Relaxed crystal structures

Hf4Zr2N5 (C2/m), relaxed in PBEsol:
{"group": "C2/m", "cell": {"a": 5.535, "b": 9.583, "c": 5.524, "beta": 109.3}, "sites": [["Zr", "4i", 0.255, 0, 0.7452], ["Hf", "8j", 0.2557, 0.1711, 0.2535], ["N", "2d", 0, 0.5, 0.5], ["N", "4g", 0, 0.3312, 0], ["N", "4h", 0, 0.1709, 0.5]]}

ScZr2CN2 (P-3m1), relaxed in r2SCAN:
{"group": "P-3m1", "cell": {"a": 3.254, "c": 7.971}, "sites": [["C", "1a", 0, 0, 0], ["Sc", "1b", 0, 0, 0.5], ["Zr", "2d", "1/3", "2/3", 0.1674], ["N", "2d", "1/3", "2/3", 0.661]]}

ScHf2ZrC2N2 (R-3m), relaxed in r2SCAN:
{"group": "R-3m", "cell": {"a": 3.253, "c": 31.833}, "sites": [["Sc", "3a", 0, 0, 0], ["Zr", "3b", 0, 0, 0.5], ["Hf", "6c", 0, 0, 0.2503], ["C", "6c", 0, 0, 0.1223], ["N", "6c", 0, 0, 0.3737]]}

ScZr2NbC2N2 (R-3m), relaxed in r2SCAN:
{"group": "R-3m", "cell": {"a": 3.237, "c": 31.528}, "sites": [["Sc", "3a", 0, 0, 0], ["Nb", "3b", 0, 0, 0.5], ["Zr", "6c", 0, 0, 0.2486], ["C", "6c", 0, 0, 0.126], ["N", "6c", 0, 0, 0.3741]]}

Sc2HfZrCN3 (R3m), relaxed in r2SCAN:
{"group": "R3m", "cell": {"a": 3.225, "c": 31.569}, "sites": [["C", "3a", 0, 0, 0], ["Sc", "3a", 0, 0, 0.125], ["N", "3a", 0, 0, 0.247], ["Hf", "3a", 0, 0, 0.3744], ["N", "3a", 0, 0, 0.4985], ["Zr", "3a", 0, 0, 0.6236], ["N", "3a", 0, 0, 0.75], ["Sc", "3a", 0, 0, 0.8728]]}

Sc3Zr2CN4 (R-3m), relaxed in r2SCAN:
{"group": "R-3m", "cell": {"a": 3.228, "c": 39.467}, "sites": [["C", "3a", 0, 0, 0], ["Sc", "3b", 0, 0, 0.5], ["Sc", "6c", 0, 0, 0.1016], ["Zr", "6c", 0, 0, 0.2993], ["N", "6c", 0, 0, 0.1994], ["N", "6c", 0, 0, 0.4019]]}

Sc3HfZrCN4 (R3m), relaxed in r2SCAN:
{"group": "R3m", "cell": {"a": 3.217, "c": 39.35}, "sites": [["C", "3a", 0, 0, 0], ["Sc", "3a", 0, 0, 0.1006], ["N", "3a", 0, 0, 0.1985], ["Zr", "3a", 0, 0, 0.2987], ["N", "3a", 0, 0, 0.4002], ["Sc", "3a", 0, 0, 0.4991], ["N", "3a", 0, 0, 0.5976], ["Hf", "3a", 0, 0, 0.6998], ["N", "3a", 0, 0, 0.7993], ["Sc", "3a", 0, 0, 0.8977]]}

Sc3HfZrCN4 (I4mm), relaxed in r2SCAN:
{"group": "I4mm", "cell": {"a": 3.217, "c": 22.72}, "sites": [["C", "2a", 0, 0, 0], ["Zr", "2a", 0, 0, 0.1016], ["N", "2a", 0, 0, 0.2009], ["Sc", "2a", 0, 0, 0.3013], ["N", "2a", 0, 0, 0.399], ["Hf", "2a", 0, 0, 0.4974], ["N", "2a", 0, 0, 0.6022], ["Sc", "2a", 0, 0, 0.7038], ["N", "2a", 0, 0, 0.7996], ["Sc", "2a", 0, 0, 0.898]]}

Sc3HfZrCN4 (P63mc), relaxed in r2SCAN:
{"group": "P6_3mc", "cell": {"a": 3.219, "c": 26.519}, "sites": [["C", "2b", "1/3", "2/3", 0], ["Hf", "2b", "1/3", "2/3", 0.5532], ["N", "2a", 0, 0, 0.1005], ["Sc", "2b", "1/3", "2/3", 0.1527], ["N", "2b", "1/3", "2/3", 0.699], ["Sc", "2a", 0, 0, 0.2488], ["N", "2b", "1/3", "2/3", 0.2972], ["Sc", "2b", "1/3", "2/3", 0.8447], ["N", "2a", 0, 0, 0.3956], ["Zr", "2b", "1/3", "2/3", 0.4443]]}
